Relaxed point defects in Y3PtAl3Ge2 (P-62m)

Each is one defect in a periodic cell, named by the atoms that it adds and removes. Nearby atoms may have rearranged, and its site needn't be the most stable one. Unless it was free, the lattice is the bulk crystal's, which may come from another functional.

One Al vacancy (Al17Ge12Pt6Y18), relaxed in r2SCAN:
53
Lattice="6.9728 0 -8.4534 -3.4864 6.0386 -8.4534 3.4864 6.0386 8.4534" pbc="T T T"
Al 4.298 4.634 -14.801
Al 1.899 6.039 -14.801
Al 4.298 7.444 -14.801
Pt 3.499 6.039 -12.686
Al 4.312 4.639 -10.599
Al 4.312 7.438 -10.599
Al 1.89 6.039 -10.538
Y 5.518 2.529 -8.453
Y 2.037 3.596 -8.454
Pt 3.613 6.039 -8.514
Y 6.411 6.039 -8.471
Y 2.037 8.481 -8.454
Y 5.518 9.548 -8.453
Y -0.546 6.039 -8.387
Ge 3.453 2.024 -6.344
Ge -0.039 3.961 -6.347
Ge 6.938 4.044 -6.339
Al 4.193 4.714 -6.343
Al 4.193 7.363 -6.343
Ge 6.938 8.033 -6.339
Ge -0.039 8.116 -6.347
Ge 3.453 10.054 -6.344
Y -0.53 6.039 -4.329
Y 5.514 2.516 -4.233
Y 2.043 3.579 -4.23
Pt 3.596 6.039 -4.179
Y 6.395 6.039 -4.202
Y 2.043 8.499 -4.23
Y 5.514 9.561 -4.233
Al 1.89 6.039 -2.167
Al 0.805 1.398 -2.119
Ge 3.477 2.006 -2.112
Ge -0.003 4.026 -2.14
Ge 6.965 4.01 -2.098
Al 4.299 4.631 -2.087
Al 8.855 6.039 -2.098
Al 4.299 7.446 -2.087
Ge -0.003 8.051 -2.14
Ge 6.965 8.067 -2.098
Ge 3.477 10.071 -2.112
Al 0.805 10.679 -2.119
Pt 0.01 0 -0.011
Y 2.02 3.54 -0.027
Pt 3.458 6.039 0.027
Y 6.364 6.039 -0.002
Y 2.02 8.537 -0.027
Al 4.27 4.631 2.112
Al 1.841 6.039 2.116
Al 4.27 7.446 2.112
Y 2.019 3.54 4.241
Pt 3.469 6.039 4.21
Y 6.368 6.039 4.229
Y 2.019 8.537 4.241
